Relaxed structures from a DFT study of AlH2 adsorbed on Al-terminated RuAl(100)

They can include metastable forms and reference structures, such as a clean host or a free molecule. Learned potentials proposed many of the starting structures, and made any amorphous part.

A slab (Al49H2Ru36), relaxed in rev-vdW-DF2 with the first 48 atoms held:
87
Lattice="10.7907 0 0 -4.1503 9.9606 0 0 0 25" pbc="T T F"
Al 0 0 6
Al 4.15 0.83 6
Al 8.3 1.66 6
Al 1.66 2.49 6
Al 5.81 3.32 6
Al -0.83 4.15 6
Al 3.32 4.98 6
Al 7.471 5.81 6
Al 0.83 6.64 6
Al 4.98 7.471 6
Al -1.66 8.3 6
Al 2.49 9.131 6
Ru 2.075 0.415 7.496
Ru 6.225 1.245 7.496
Ru -0.415 2.075 7.496
Ru 3.735 2.905 7.496
Ru 7.886 3.735 7.496
Ru 1.245 4.565 7.496
Ru 5.395 5.395 7.496
Ru -1.245 6.225 7.496
Ru 2.905 7.056 7.496
Ru 7.055 7.886 7.496
Ru 0.415 8.716 7.496
Ru 4.565 9.546 7.496
Al 0 0 8.993
Al 4.15 0.83 8.993
Al 8.3 1.66 8.993
Al 1.66 2.49 8.993
Al 5.81 3.32 8.993
Al -0.83 4.15 8.993
Al 3.32 4.98 8.993
Al 7.471 5.81 8.993
Al 0.83 6.64 8.993
Al 4.98 7.471 8.993
Al -1.66 8.3 8.993
Al 2.49 9.131 8.993
Ru 2.075 0.415 10.489
Ru 6.225 1.245 10.489
Ru -0.415 2.075 10.489
Ru 3.735 2.905 10.489
Ru 7.886 3.735 10.489
Ru 1.245 4.565 10.489
Ru 5.395 5.395 10.489
Ru -1.245 6.225 10.489
Ru 2.905 7.056 10.489
Ru 7.055 7.886 10.489
Ru 0.415 8.716 10.489
Ru 4.565 9.546 10.489
Al 4.13 0.834 11.982
Al 8.297 1.661 11.971
Al 1.666 2.484 11.99
Al 5.803 3.318 11.971
Al -0.833 4.153 11.971
Al 3.32 4.97 11.973
Al 7.47 5.818 11.971
Al 0.833 6.624 11.961
Al 4.99 7.474 11.973
Al -1.672 8.318 11.982
Al 2.506 9.134 11.961
Al -4.142 9.958 11.99
Ru 6.22 1.242 13.525
Ru -0.415 2.075 13.502
Ru 3.725 2.889 13.538
Ru 7.872 3.744 13.532
Ru 1.244 4.561 13.538
Ru 5.396 5.395 13.521
Ru -1.244 6.232 13.525
Ru 2.913 7.05 13.521
Ru 7.067 7.902 13.538
Ru 0.426 8.708 13.466
Ru 4.569 9.548 13.538
Ru 2.052 0.431 13.598
Al 4.177 0.789 14.847
Al 8.312 1.668 14.781
Al 5.79 3.314 14.796
Al -0.833 4.137 14.781
Al 3.323 4.966 14.794
Al 7.468 5.832 14.796
Al 0.834 6.654 14.781
Al 4.995 7.473 14.794
Al -1.612 8.292 14.848
Al 2.479 9.122 14.781
Al 10.74 0.013 14.918
Al 1.629 2.532 14.918
H 0.327 0.106 16.645
Al 2.057 0.427 16.607
H 1.688 2.147 16.645

A slab (Al49H2Ru36), relaxed in rev-vdW-DF2 with the first 48 atoms held:
87
Lattice="10.7907 0 0 -4.1503 9.9606 0 0 0 25" pbc="T T F"
Al 0 0 6
Al 4.15 0.83 6
Al 8.3 1.66 6
Al 1.66 2.49 6
Al 5.81 3.32 6
Al -0.83 4.15 6
Al 3.32 4.98 6
Al 7.471 5.81 6
Al 0.83 6.64 6
Al 4.98 7.471 6
Al -1.66 8.3 6
Al 2.49 9.131 6
Ru 2.075 0.415 7.496
Ru 6.225 1.245 7.496
Ru -0.415 2.075 7.496
Ru 3.735 2.905 7.496
Ru 7.886 3.735 7.496
Ru 1.245 4.565 7.496
Ru 5.395 5.395 7.496
Ru -1.245 6.225 7.496
Ru 2.905 7.056 7.496
Ru 7.055 7.886 7.496
Ru 0.415 8.716 7.496
Ru 4.565 9.546 7.496
Al 0 0 8.993
Al 4.15 0.83 8.993
Al 8.3 1.66 8.993
Al 1.66 2.49 8.993
Al 5.81 3.32 8.993
Al -0.83 4.15 8.993
Al 3.32 4.98 8.993
Al 7.471 5.81 8.993
Al 0.83 6.64 8.993
Al 4.98 7.471 8.993
Al -1.66 8.3 8.993
Al 2.49 9.131 8.993
Ru 2.075 0.415 10.489
Ru 6.225 1.245 10.489
Ru -0.415 2.075 10.489
Ru 3.735 2.905 10.489
Ru 7.886 3.735 10.489
Ru 1.245 4.565 10.489
Ru 5.395 5.395 10.489
Ru -1.245 6.225 10.489
Ru 2.905 7.056 10.489
Ru 7.055 7.886 10.489
Ru 0.415 8.716 10.489
Ru 4.565 9.546 10.489
Al 10.785 0.006 11.99
Al 4.154 0.829 11.97
Al 8.321 1.656 11.982
Al 1.652 2.493 11.99
Al 5.794 3.317 11.961
Al -0.819 4.133 11.982
Al 3.311 4.976 11.973
Al 7.468 5.826 11.961
Al 0.83 6.633 11.972
Al 4.98 7.48 11.973
Al -1.658 8.298 11.971
Al 2.497 9.133 11.971
Ru 2.075 0.415 13.501
Ru 6.231 1.248 13.524
Ru 3.732 2.903 13.537
Ru 7.874 3.743 13.466
Ru 1.234 4.549 13.537
Ru 5.387 5.401 13.52
Ru -1.246 6.219 13.525
Ru 2.905 7.056 13.521
Ru 7.056 7.89 13.537
Ru 0.428 8.707 13.532
Ru 4.575 9.562 13.538
Ru -0.391 2.059 13.598
Al 4.139 0.823 14.781
Al 8.274 1.7 14.847
Al 5.822 3.329 14.781
Al -0.877 4.158 14.849
Al 3.306 4.977 14.793
Al 7.466 5.796 14.781
Al 0.833 6.618 14.796
Al 4.978 7.485 14.794
Al -1.658 8.315 14.781
Al 2.511 9.136 14.796
Al 1.711 2.478 14.918
Al -4.119 9.92 14.917
H -0.027 0.341 16.644
Al -0.394 2.062 16.607
H 1.335 2.383 16.644

A slab (Al49H2Ru36), relaxed in rev-vdW-DF2 with the first 48 atoms held:
87
Lattice="10.7907 0 0 -4.1503 9.9606 0 0 0 25" pbc="T T F"
Al 0 0 6
Al 4.15 0.83 6
Al 8.3 1.66 6
Al 1.66 2.49 6
Al 5.81 3.32 6
Al -0.83 4.15 6
Al 3.32 4.98 6
Al 7.471 5.81 6
Al 0.83 6.64 6
Al 4.98 7.471 6
Al -1.66 8.3 6
Al 2.49 9.131 6
Ru 2.075 0.415 7.496
Ru 6.225 1.245 7.496
Ru -0.415 2.075 7.496
Ru 3.735 2.905 7.496
Ru 7.886 3.735 7.496
Ru 1.245 4.565 7.496
Ru 5.395 5.395 7.496
Ru -1.245 6.225 7.496
Ru 2.905 7.056 7.496
Ru 7.055 7.886 7.496
Ru 0.415 8.716 7.496
Ru 4.565 9.546 7.496
Al 0 0 8.993
Al 4.15 0.83 8.993
Al 8.3 1.66 8.993
Al 1.66 2.49 8.993
Al 5.81 3.32 8.993
Al -0.83 4.15 8.993
Al 3.32 4.98 8.993
Al 7.471 5.81 8.993
Al 0.83 6.64 8.993
Al 4.98 7.471 8.993
Al -1.66 8.3 8.993
Al 2.49 9.131 8.993
Ru 2.075 0.415 10.489
Ru 6.225 1.245 10.489
Ru -0.415 2.075 10.489
Ru 3.735 2.905 10.489
Ru 7.886 3.735 10.489
Ru 1.245 4.565 10.489
Ru 5.395 5.395 10.489
Ru -1.245 6.225 10.489
Ru 2.905 7.056 10.489
Ru 7.055 7.886 10.489
Ru 0.415 8.716 10.489
Ru 4.565 9.546 10.489
Al 3.319 4.991 11.95
Al 0.009 0.003 11.954
Al 4.155 0.804 11.991
Al 8.305 1.665 11.956
Al 1.659 2.473 11.955
Al 5.813 3.322 11.957
Al -0.834 4.154 11.961
Al 7.468 5.811 11.961
Al 0.819 6.664 11.991
Al 4.982 7.466 11.954
Al -1.637 8.301 11.999
Al 2.464 9.129 11.979
Ru 2.086 0.391 13.508
Ru 6.224 1.244 13.507
Ru -0.412 2.078 13.534
Ru 3.73 2.926 13.499
Ru 7.884 3.732 13.517
Ru 1.251 4.542 13.499
Ru 5.386 5.393 13.525
Ru -1.25 6.24 13.519
Ru 2.897 7.064 13.499
Ru 7.042 7.883 13.526
Ru 4.585 9.552 13.495
Ru 0.407 8.714 13.897
Al 0.01 0.012 14.779
Al 4.12 0.975 14.85
Al 8.297 1.663 14.78
Al 1.667 2.46 14.774
Al 5.815 3.318 14.779
Al -0.837 4.165 14.773
Al 3.316 5 14.78
Al 7.465 5.797 14.777
Al 0.853 6.495 14.843
Al 4.968 7.464 14.775
Al 2.624 9.16 14.805
Al -1.842 8.261 14.946
Al 0.208 8.685 16.421
H -1.49 8.344 16.687
H 0.919 8.771 17.85
